Relaxed structures from a DFT study of interstitial Cl at the 1/2⟨111⟩ 71° mixed dislocation in W (Im-3m)

They can include metastable forms and reference structures, such as a clean host or a free molecule. Learned potentials proposed many of the starting structures, and made any amorphous part.

The defect in the dipole's cell (ClW609), relaxed in PBEsol with the first 417 atoms held:
610
Lattice="37.532 0 -0.4553 1.2473 31.2353 0.4388 0 0 8.1959" pbc="T T T"
W 36.922 8.81 -0.157
W 33.022 10.916 -0.154
W 36.726 13.341 -0.213
W 33.29 2.059 -0.055
W 29.279 4.149 -0.1
W 21.42 4.219 -0.142
W 37.208 4.397 -0.07
W 25.363 6.362 -0.116
W 33.159 6.452 -0.11
W 17.566 6.561 -0.118
W 29.231 8.595 -0.12
W 21.526 8.669 -0.101
W 25.385 10.83 -0.106
W 17.797 11.057 -0.054
W 29.192 13.066 -0.135
W 21.614 13.177 -0.065
W 37.399 0.061 0.01
W 13.908 8.953 -0.039
W 6.756 9.249 0.12
W 10.371 11.446 0.058
W 6.653 13.708 0.131
W 2.994 11.273 0.212
W 3.523 6.744 0.343
W 3.838 2.419 0.469
W 7.911 0.322 0.568
W 7.907 4.784 0.565
W 15.943 0.062 0.672
W 20.04 2.066 0.737
W 11.978 2.424 0.666
W 35.546 11.012 0.735
W 35.432 15.554 0.689
W 24.043 4.155 0.781
W 31.907 4.207 0.823
W 16.131 4.413 0.751
W 27.957 6.356 0.797
W 20.171 6.474 0.792
W 35.771 6.537 0.798
W 12.288 6.76 0.789
W 24.091 8.611 0.802
W 31.803 8.641 0.783
W 16.423 8.842 0.838
W 27.934 10.818 0.79
W 20.313 10.959 0.836
W 24.13 13.098 0.822
W 31.718 13.124 0.751
W 35.968 2.169 0.872
W 12.826 11.303 0.92
W 16.62 13.393 0.892
W 20.399 15.504 0.876
W 16.709 17.959 0.935
W 9.076 9.259 1.008
W 9.16 13.718 0.997
W 12.926 15.843 0.955
W 9.161 18.182 1.005
W 5.337 20.39 1.029
W 12.977 20.359 0.983
W 1.452 22.523 1.033
W 16.852 22.491 0.982
W 9.16 22.655 1.008
W 13.052 24.835 1.013
W 5.264 24.85 1.003
W 1.271 26.945 0.972
W 17.036 26.93 1.043
W 9.16 27.111 1.008
W 5.193 29.272 0.968
W 13.122 29.267 1.047
W 5.451 11.428 1.072
W 1.678 13.475 1.123
W 5.385 15.907 1.051
W 1.591 18.018 1.079
W 1.912 8.925 1.174
W 2.36 4.516 1.311
W 6.277 6.861 1.318
W 2.561 0.18 1.399
W 6.558 2.53 1.437
W 10.575 0.283 1.526
W 14.682 2.297 1.61
W 10.719 4.663 1.593
W 34.229 13.221 1.635
W 37.92 15.684 1.569
W 26.66 4.128 1.707
W 18.784 4.309 1.671
W 34.549 4.293 1.742
W 22.768 6.404 1.702
W 30.556 6.389 1.712
W 14.949 6.658 1.708
W 26.66 8.584 1.707
W 18.968 8.748 1.732
W 34.368 8.715 1.682
W 30.483 10.849 1.685
W 22.843 10.88 1.731
W 26.659 13.057 1.709
W 11.452 9.096 1.848
W 15.3 11.17 1.795
W 19.111 13.28 1.779
W 15.421 15.735 1.838
W 7.911 11.514 1.931
W 11.654 13.638 1.864
W 7.902 15.95 1.929
W 11.69 18.141 1.892
W 15.507 20.279 1.878
W 7.886 20.421 1.924
W 4.017 22.598 1.932
W 11.729 22.629 1.912
W 15.649 24.765 1.923
W 7.863 24.883 1.917
W 3.912 27.032 1.891
W 11.777 27.084 1.933
W 7.839 29.327 1.903
W 4.376 9.074 2.019
W 4.16 13.613 1.998
W 4.102 18.114 1.963
W 15.78 29.173 1.978
W 0.517 11.131 2.072
W 0.861 6.637 2.158
W 5.245 0.282 2.342
W 1.129 2.289 2.257
W 5.096 4.655 2.27
W 9.261 2.533 2.429
W 13.256 0.18 2.469
W 17.369 2.176 2.541
W 9.531 6.867 2.54
W 36.726 13.341 2.519
W 29.279 4.149 2.632
W 21.42 4.219 2.59
W 13.451 4.529 2.555
W 25.363 6.362 2.616
W 33.159 6.452 2.622
W 17.566 6.561 2.614
W 29.231 8.595 2.612
W 21.526 8.669 2.631
W 36.922 8.81 2.575
W 25.385 10.83 2.626
W 33.022 10.916 2.578
W 29.192 13.066 2.597
W 37.399 0.061 2.742
W 33.29 2.059 2.677
W 37.208 4.397 2.662
W 13.908 8.953 2.693
W 17.797 11.057 2.678
W 21.614 13.177 2.667
W 14.137 13.515 2.74
W 17.91 15.619 2.723
W 10.371 11.446 2.79
W 10.42 15.925 2.807
W 14.206 18.062 2.78
W 6.628 18.173 2.849
W 10.435 20.409 2.82
W 6.588 22.644 2.835
W 14.294 22.57 2.815
W 2.66 24.786 2.824
W 10.456 24.877 2.831
W 6.541 27.09 2.815
W 2.529 29.18 2.769
W 10.478 29.326 2.844
W 6.756 9.249 2.852
W 2.994 11.273 2.944
W 6.653 13.708 2.863
W 2.88 15.809 2.904
W 2.798 20.323 2.869
W 14.401 27.02 2.856
W 3.523 6.744 3.075
W 3.838 2.419 3.201
W 7.911 0.322 3.3
W 7.907 4.784 3.297
W 15.943 0.062 3.404
W 11.978 2.424 3.398
W 35.432 15.554 3.421
W 20.04 2.066 3.469
W 24.043 4.155 3.513
W 16.131 4.413 3.483
W 27.957 6.356 3.529
W 20.171 6.474 3.524
W 35.771 6.537 3.53
W 12.288 6.76 3.521
W 24.091 8.611 3.534
W 31.803 8.641 3.515
W 27.934 10.818 3.522
W 35.546 11.012 3.467
W 31.718 13.124 3.483
W 35.968 2.169 3.604
W 31.907 4.207 3.555
W 16.423 8.842 3.57
W 20.313 10.959 3.568
W 24.13 13.098 3.554
W 16.62 13.393 3.624
W 20.399 15.504 3.608
W 9.076 9.259 3.741
W 12.826 11.303 3.652
W 9.16 13.718 3.729
W 12.926 15.843 3.687
W 16.709 17.959 3.667
W 9.161 18.182 3.737
W 12.977 20.359 3.715
W 16.852 22.491 3.714
W 9.16 22.655 3.74
W 13.052 24.835 3.745
W 5.264 24.85 3.735
W 1.271 26.945 3.704
W 9.16 27.111 3.74
W 5.193 29.272 3.7
W 5.451 11.428 3.804
W 5.385 15.907 3.783
W 1.591 18.018 3.811
W 5.337 20.39 3.761
W 1.452 22.523 3.765
W 17.036 26.93 3.775
W 13.122 29.267 3.779
W 1.912 8.925 3.906
W 1.678 13.475 3.855
W 2.36 4.516 4.043
W 6.277 6.861 4.05
W 2.561 0.18 4.131
W 6.558 2.53 4.169
W 10.576 0.283 4.258
W 14.682 2.297 4.342
W 10.719 4.663 4.325
W 37.92 15.684 4.301
W 26.66 4.128 4.439
W 18.784 4.309 4.403
W 22.768 6.404 4.434
W 30.556 6.389 4.444
W 14.949 6.658 4.44
W 26.66 8.584 4.439
W 34.368 8.715 4.414
W 30.483 10.849 4.417
W 26.659 13.057 4.441
W 34.229 13.221 4.367
W 34.549 4.293 4.474
W 18.968 8.748 4.464
W 22.843 10.88 4.463
W 15.3 11.17 4.526
W 19.111 13.28 4.511
W 11.452 9.096 4.58
W 11.655 13.638 4.596
W 15.421 15.735 4.57
W 11.69 18.141 4.624
W 15.507 20.279 4.61
W 11.729 22.629 4.644
W 7.863 24.883 4.649
W 3.912 27.032 4.623
W 7.839 29.327 4.635
W 7.911 11.514 4.663
W 4.16 13.613 4.73
W 7.902 15.95 4.661
W 4.102 18.114 4.695
W 7.886 20.421 4.656
W 4.017 22.598 4.664
W 15.649 24.765 4.655
W 11.777 27.084 4.665
W 15.78 29.173 4.71
W 4.376 9.074 4.751
W 0.517 11.131 4.804
W 0.861 6.637 4.89
W 1.129 2.289 4.989
W 5.096 4.655 5.002
W 5.245 0.282 5.074
W 13.256 0.18 5.201
W 9.261 2.533 5.161
W 17.369 2.176 5.273
W 21.42 4.219 5.322
W 13.451 4.529 5.287
W 25.363 6.362 5.348
W 17.566 6.561 5.346
W 9.53 6.866 5.272
W 29.231 8.595 5.344
W 36.922 8.81 5.307
W 33.022 10.916 5.31
W 29.192 13.066 5.329
W 36.726 13.341 5.251
W 33.29 2.059 5.409
W 29.279 4.149 5.364
W 37.207 4.397 5.394
W 33.159 6.452 5.354
W 21.526 8.669 5.363
W 13.908 8.953 5.425
W 25.385 10.83 5.358
W 17.797 11.057 5.41
W 21.614 13.177 5.399
W 37.399 0.061 5.474
W 10.371 11.446 5.522
W 14.137 13.515 5.472
W 17.91 15.619 5.455
W 10.42 15.925 5.539
W 14.206 18.062 5.511
W 14.294 22.57 5.547
W 6.541 27.09 5.547
W 2.529 29.18 5.501
W 6.756 9.249 5.584
W 6.653 13.708 5.595
W 2.88 15.809 5.636
W 6.628 18.173 5.581
W 2.798 20.323 5.601
W 10.435 20.409 5.552
W 6.588 22.644 5.567
W 2.66 24.786 5.556
W 10.456 24.877 5.563
W 14.401 27.02 5.588
W 10.478 29.326 5.576
W 2.994 11.273 5.676
W 3.523 6.744 5.807
W 3.838 2.419 5.933
W 7.911 0.322 6.032
W 7.907 4.784 6.029
W 15.943 0.062 6.136
W 11.978 2.424 6.13
W 20.04 2.066 6.201
W 24.043 4.155 6.245
W 16.131 4.413 6.215
W 31.803 8.641 6.246
W 35.546 11.012 6.199
W 31.718 13.124 6.215
W 35.432 15.554 6.153
W 35.968 2.169 6.336
W 31.907 4.207 6.287
W 27.957 6.356 6.261
W 20.171 6.474 6.256
W 35.771 6.537 6.262
W 12.288 6.76 6.253
W 24.091 8.611 6.266
W 16.423 8.842 6.302
W 27.934 10.818 6.254
W 20.313 10.959 6.3
W 24.13 13.098 6.286
W 20.399 15.504 6.34
W 12.826 11.303 6.384
W 16.62 13.393 6.356
W 12.926 15.843 6.419
W 16.709 17.959 6.399
W 12.977 20.359 6.447
W 16.852 22.491 6.446
W 1.271 26.945 6.436
W 5.193 29.272 6.432
W 9.076 9.26 6.472
W 5.451 11.428 6.536
W 9.16 13.718 6.46
W 5.385 15.907 6.515
W 1.591 18.018 6.543
W 9.161 18.182 6.469
W 5.337 20.39 6.493
W 1.452 22.523 6.497
W 9.16 22.655 6.472
W 13.052 24.835 6.477
W 5.264 24.85 6.467
W 17.036 26.93 6.507
W 9.16 27.111 6.472
W 13.122 29.267 6.511
W 1.912 8.925 6.638
W 1.678 13.475 6.587
W 2.36 4.516 6.775
W 6.277 6.861 6.782
W 2.561 0.18 6.863
W 6.558 2.53 6.901
W 10.575 0.283 6.99
W 37.92 15.684 7.033
W 14.682 2.297 7.074
W 18.784 4.309 7.135
W 10.719 4.663 7.057
W 34.368 8.715 7.146
W 30.483 10.849 7.149
W 34.229 13.221 7.099
W 26.66 4.128 7.171
W 34.549 4.293 7.206
W 22.768 6.404 7.166
W 30.556 6.389 7.176
W 14.949 6.658 7.172
W 26.66 8.584 7.171
W 18.968 8.748 7.196
W 22.843 10.88 7.195
W 26.659 13.057 7.173
W 19.111 13.28 7.243
W 11.452 9.096 7.312
W 15.3 11.17 7.259
W 11.654 13.638 7.328
W 15.421 15.735 7.302
W 15.507 20.279 7.342
W 7.911 11.514 7.395
W 7.902 15.95 7.393
W 4.102 18.114 7.427
W 11.69 18.141 7.356
W 7.886 20.421 7.388
W 4.017 22.598 7.396
W 11.729 22.629 7.376
W 15.649 24.765 7.387
W 7.863 24.883 7.381
W 3.912 27.032 7.355
W 11.777 27.084 7.397
W 15.78 29.173 7.442
W 7.839 29.327 7.367
W 4.376 9.074 7.483
W 0.517 11.131 7.536
W 4.16 13.613 7.462
W 0.861 6.637 7.622
W 1.129 2.289 7.721
W 5.096 4.655 7.734
W 5.245 0.282 7.806
W 13.256 0.18 7.933
W 9.261 2.532 7.893
W 17.369 2.176 8.005
W 13.451 4.529 8.019
W 9.531 6.866 8.004
W 14.137 13.515 8.204
W 17.91 15.619 8.187
W 14.206 18.062 8.244
W 2.529 29.18 8.234
W 10.42 15.925 8.271
W 6.628 18.173 8.313
W 2.798 20.323 8.333
W 10.435 20.409 8.284
W 6.588 22.644 8.299
W 14.294 22.57 8.279
W 2.66 24.786 8.288
W 10.456 24.877 8.295
W 14.401 27.02 8.32
W 6.541 27.09 8.279
W 10.478 29.326 8.308
W 2.88 15.809 8.368
W 25.343 1.91 -0.129
W 26.017 24.312 0.052
W 22.33 26.725 0.155
W 22.561 31.065 0.246
W 26.552 28.69 0.285
W 30.796 26.613 0.444
W 30.576 30.959 0.374
W 34.708 28.964 0.457
W 35.317 20.098 0.636
W 35.003 24.603 0.554
W 31.665 17.621 0.71
W 31.501 22.138 0.662
W 27.979 1.911 0.813
W 27.919 15.287 0.782
W 24.164 17.596 0.848
W 27.914 19.71 0.771
W 20.508 20.062 0.921
W 24.321 22.126 0.878
W 20.822 24.582 1.002
W 25.044 26.592 1.115
W 21.123 28.955 1.105
W 25.246 30.952 1.19
W 29.269 28.699 1.286
W 33.264 31.067 1.318
W 29.991 24.31 1.419
W 33.505 26.739 1.405
W 37.392 29.076 1.388
W 37.813 20.222 1.522
W 33.948 22.303 1.529
W 37.595 24.702 1.459
W 34.146 17.758 1.589
W 30.379 19.804 1.638
Cl 27.73 24.093 1.632
W 22.7 1.971 1.667
W 30.625 1.968 1.748
W 30.436 15.33 1.661
W 26.66 17.517 1.712
W 26.702 21.914 1.716
W 22.893 15.392 1.758
W 19.198 17.842 1.821
W 22.978 19.925 1.796
W 19.378 22.391 1.877
W 23.405 24.47 1.912
W 19.668 26.835 1.962
W 23.825 28.827 2.05
W 19.872 31.183 2.042
W 27.911 30.911 2.15
W 27.966 26.501 2.198
W 36.164 26.85 2.332
W 32 28.831 2.252
W 35.958 31.183 2.25
W 36.45 22.422 2.415
W 32.441 24.486 2.391
W 32.94 15.428 2.541
W 36.63 17.893 2.471
W 32.841 19.959 2.494
W 25.342 1.911 2.603
W 25.4 15.311 2.638
W 29.169 17.527 2.578
W 29.1 21.953 2.563
W 21.68 17.718 2.705
W 25.438 19.777 2.655
W 18.017 20.178 2.769
W 21.876 22.276 2.759
W 18.237 24.678 2.833
W 22.326 26.723 2.892
W 18.444 29.069 2.905
W 25.843 24.326 2.959
W 26.564 28.696 3.021
W 22.562 31.065 2.978
W 30.576 30.955 3.106
W 30.781 26.595 3.191
W 34.707 28.962 3.191
W 35.005 24.604 3.294
W 31.663 17.624 3.444
W 35.315 20.101 3.371
W 31.485 22.16 3.4
W 27.979 1.909 3.546
W 27.919 15.288 3.516
W 27.905 19.714 3.512
W 24.162 17.592 3.585
W 24.325 22.116 3.617
W 20.507 20.06 3.655
W 20.828 24.58 3.738
W 21.121 28.958 3.836
W 25.037 26.619 3.865
W 25.245 30.958 3.921
W 29.28 28.703 4.024
W 33.263 31.066 4.049
W 33.495 26.739 4.145
W 37.391 29.076 4.119
W 29.733 24.35 4.205
W 37.595 24.702 4.193
W 34.146 17.759 4.32
W 37.812 20.222 4.254
W 33.939 22.309 4.265
W 22.7 1.972 4.399
W 30.436 15.329 4.392
W 26.659 17.519 4.445
W 30.375 19.815 4.36
W 26.727 21.971 4.439
W 30.625 1.969 4.479
W 22.893 15.393 4.491
W 22.981 19.925 4.532
W 19.198 17.842 4.554
W 19.382 22.391 4.61
W 23.423 24.473 4.671
W 19.671 26.834 4.695
W 23.825 28.832 4.787
W 19.873 31.183 4.775
W 27.935 26.418 4.899
W 27.911 30.908 4.88
W 31.999 28.834 4.983
W 35.958 31.183 4.982
W 36.448 22.423 5.147
W 32.354 24.497 5.11
W 36.162 26.851 5.065
W 36.63 17.893 5.203
W 32.835 19.963 5.225
W 25.344 1.91 5.336
W 32.94 15.427 5.272
W 29.169 17.53 5.311
W 29.071 21.997 5.294
W 25.4 15.31 5.371
W 21.681 17.72 5.439
W 25.442 19.794 5.389
W 18.017 20.178 5.501
W 21.888 22.279 5.493
W 26.215 24.37 5.601
W 18.241 24.679 5.564
W 22.33 26.73 5.62
W 18.445 29.069 5.637
W 22.561 31.066 5.711
W 26.56 28.695 5.753
W 30.576 30.957 5.841
W 30.776 26.607 5.928
W 34.706 28.964 5.923
W 34.995 24.605 6.019
W 35.315 20.101 6.101
W 31.471 22.166 6.128
W 27.919 15.289 6.247
W 31.663 17.624 6.174
W 27.91 19.718 6.236
W 27.978 1.91 6.277
W 24.165 17.6 6.313
W 24.35 22.148 6.349
W 20.509 20.063 6.386
W 20.827 24.584 6.47
W 25.058 26.585 6.577
W 21.123 28.957 6.569
W 29.262 28.695 6.747
W 25.246 30.953 6.654
W 33.265 31.067 6.78
W 29.658 24.367 6.87
W 37.594 24.702 6.924
W 33.495 26.737 6.87
W 37.391 29.077 6.852
W 37.813 20.222 6.986
W 33.936 22.308 6.99
W 22.7 1.972 7.132
W 30.436 15.329 7.124
W 34.146 17.759 7.051
W 30.378 19.812 7.095
W 30.624 1.968 7.212
W 22.893 15.392 7.222
W 26.66 17.519 7.177
W 26.756 21.97 7.156
W 19.198 17.842 7.285
W 22.985 19.932 7.26
W 19.379 22.39 7.34
W 23.437 24.474 7.369
W 19.671 26.837 7.425
W 23.827 28.824 7.515
W 19.873 31.183 7.507
W 27.927 26.451 7.595
W 27.911 30.909 7.615
W 32.002 28.839 7.715
W 35.959 31.183 7.714
W 32.394 24.491 7.823
W 36.163 26.85 7.795
W 36.63 17.893 7.934
W 36.447 22.423 7.877
W 32.941 15.427 8.004
W 29.171 17.528 8.041
W 32.841 19.955 7.956
W 29.108 21.951 8.021
W 25.4 15.312 8.102
W 25.443 19.791 8.12
W 21.681 17.72 8.168
W 18.016 20.177 8.233
W 21.877 22.279 8.221
W 18.24 24.679 8.297
W 18.444 29.069 8.369

The defect in the perfect supercell (ClW216), relaxed in PBEsol with the first 15 atoms held:
217
Lattice="20.6059 0 -0.9107 11.5908 20.0759 0 0 0 8.1959" pbc="T T T"
W 19.318 15.615 0
W 25.757 13.384 0.911
W 21.894 15.615 0.911
W 9.015 11.153 1.821
W 20.606 17.845 1.821
W 19.318 15.615 2.732
W 25.757 13.384 3.643
W 21.894 15.615 3.643
W 9.015 11.153 4.553
W 20.606 17.845 4.553
W 19.318 15.615 5.464
W 25.757 13.384 6.375
W 21.894 15.615 6.375
W 9.015 11.153 7.285
W 20.606 17.845 7.285
W 19.304 1.921 -0.189
W 15.312 4.476 -0.064
W 3.87 2.229 0.015
W 11.58 2.226 -0.006
W 7.732 4.462 0.006
W 3.877 6.703 0.016
W 11.571 6.701 -0.006
W 19.329 6.745 0.005
W 7.728 8.928 0.004
W 15.437 8.952 -0.001
W 23.199 8.953 0.003
W 11.585 11.157 -0.001
W 19.32 11.17 0.002
W 15.456 13.387 -0.001
W 23.183 13.389 0.003
W 11.593 15.592 -0.002
W 27.038 15.604 -0.002
W 15.467 17.835 0.002
W 23.177 17.843 -0.002
W 19.322 20.073 0.003
W 27.034 20.064 -0.015
W 17.651 4.772 0.778
W 6.446 2.228 0.918
W 14.148 2.223 0.903
W 2.598 4.464 0.937
W 10.292 4.462 0.909
W 6.447 6.697 0.92
W 14.124 6.722 0.9
W 21.949 6.774 0.914
W 10.295 8.929 0.909
W 18.025 8.961 0.906
W 6.442 11.156 0.913
W 14.158 11.168 0.91
W 21.897 11.168 0.916
W 10.301 13.376 0.91
W 18.032 13.39 0.911
W 14.174 15.601 0.913
W 10.301 17.803 0.902
W 18.037 17.842 0.914
W 25.749 17.839 0.908
W 29.595 19.999 0.918
W 14.184 20.061 0.917
W 21.891 20.073 0.91
Cl 19.293 3.505 1.271
W 1.321 2.207 1.843
W 9.014 2.228 1.822
W 16.721 2.22 1.795
W 5.172 4.462 1.835
W 12.854 4.466 1.811
W 9.012 6.695 1.824
W 16.666 6.813 1.848
W 5.162 8.935 1.828
W 12.861 8.938 1.819
W 20.611 8.953 1.836
W 16.74 11.172 1.823
W 24.475 11.164 1.827
W 12.878 13.381 1.823
W 20.607 13.392 1.824
W 9.01 15.595 1.821
W 16.747 15.613 1.822
W 24.466 15.613 1.82
W 12.894 17.812 1.818
W 28.318 17.816 1.821
W 16.75 20.07 1.826
W 24.464 20.072 1.816
W 20.922 4.692 1.999
W 3.883 2.221 2.743
W 11.584 2.23 2.726
W 7.733 4.461 2.737
W 15.421 4.475 2.719
W 11.577 6.699 2.728
W 19.298 6.738 2.737
W 7.729 8.928 2.736
W 23.195 8.946 2.743
W 15.427 8.968 2.745
W 11.585 11.156 2.732
W 19.317 11.169 2.737
W 7.725 13.378 2.731
W 15.454 13.388 2.733
W 23.183 13.389 2.736
W 11.592 15.597 2.729
W 27.037 15.604 2.729
W 15.464 17.835 2.734
W 23.178 17.843 2.729
W 11.616 20.007 2.717
W 19.322 20.072 2.734
W 27.036 20.07 2.721
W 3.895 6.715 2.751
W 19.375 2.006 2.87
W 14.16 2.233 3.629
W 10.295 4.462 3.64
W 18.032 4.475 3.634
W 14.143 6.71 3.638
W 10.296 8.928 3.642
W 18.024 8.948 3.649
W 6.441 11.156 3.646
W 14.159 11.166 3.643
W 10.3 13.377 3.641
W 18.032 13.392 3.643
W 14.174 15.605 3.643
W 10.304 17.808 3.643
W 18.035 17.842 3.644
W 25.748 17.84 3.639
W 21.892 20.073 3.641
W 6.449 2.224 3.65
W 2.698 4.474 3.707
W 6.452 6.699 3.654
W 21.928 6.753 3.703
W 21.897 11.166 3.65
W 29.599 20.006 3.653
W 14.179 20.06 3.652
W 16.732 2.219 4.529
W 12.863 4.465 4.536
W 16.73 6.708 4.548
W 12.89 17.818 4.549
W 24.463 20.073 4.546
W 1.332 2.226 4.578
W 9.015 2.228 4.555
W 5.192 4.46 4.58
W 20.628 4.464 4.624
W 9.013 6.694 4.555
W 5.159 8.933 4.563
W 12.864 8.934 4.552
W 20.608 8.942 4.565
W 16.741 11.169 4.557
W 24.473 11.162 4.558
W 12.877 13.383 4.554
W 20.607 13.392 4.556
W 9.009 15.596 4.553
W 16.746 15.612 4.555
W 24.466 15.614 4.553
W 28.314 17.813 4.55
W 16.753 20.07 4.559
W 19.317 2.195 5.449
W 15.433 4.468 5.426
W 3.884 2.223 5.487
W 11.584 2.227 5.454
W 7.732 4.461 5.471
W 3.882 6.703 5.488
W 11.574 6.7 5.457
W 19.316 6.713 5.47
W 7.729 8.927 5.468
W 15.441 8.945 5.459
W 23.192 8.941 5.48
W 11.586 11.156 5.463
W 19.319 11.167 5.468
W 7.725 13.379 5.464
W 15.456 13.386 5.464
W 23.183 13.389 5.466
W 11.592 15.595 5.461
W 27.038 15.605 5.463
W 15.466 17.838 5.465
W 23.177 17.843 5.462
W 11.617 20.014 5.473
W 19.321 20.074 5.466
W 27.032 20.065 5.454
W 18.01 4.461 6.319
W 29.591 20.009 6.344
W 10.301 -0.002 6.373
W 6.446 2.225 6.387
W 14.15 2.227 6.353
W 2.596 4.466 6.416
W 10.293 4.462 6.37
W 6.448 6.699 6.387
W 14.139 6.707 6.359
W 21.901 6.701 6.398
W 10.296 8.927 6.374
W 18.029 8.946 6.373
W 6.441 11.156 6.378
W 14.161 11.162 6.376
W 21.896 11.167 6.379
W 10.301 13.376 6.374
W 18.033 13.39 6.376
W 14.174 15.603 6.373
W 10.303 17.808 6.369
W 18.035 17.842 6.377
W 25.748 17.839 6.37
W 14.184 20.058 6.377
W 16.697 6.76 7.232
W 1.3 2.211 7.306
W 9.014 2.229 7.286
W 16.705 2.239 7.262
W 5.163 4.462 7.306
W 12.829 4.463 7.261
W 20.607 4.466 7.305
W 9.011 6.695 7.287
W 5.158 8.931 7.293
W 12.866 8.934 7.28
W 20.612 8.944 7.29
W 16.74 11.166 7.285
W 24.474 11.164 7.29
W 12.879 13.381 7.285
W 20.608 13.391 7.288
W 9.01 15.596 7.284
W 16.747 15.613 7.287
W 24.466 15.613 7.284
W 12.904 17.802 7.279
W 28.32 17.82 7.283
W 16.753 20.069 7.293
W 24.461 20.073 7.28
W 7.725 13.379 8.195
W 11.633 19.973 8.16
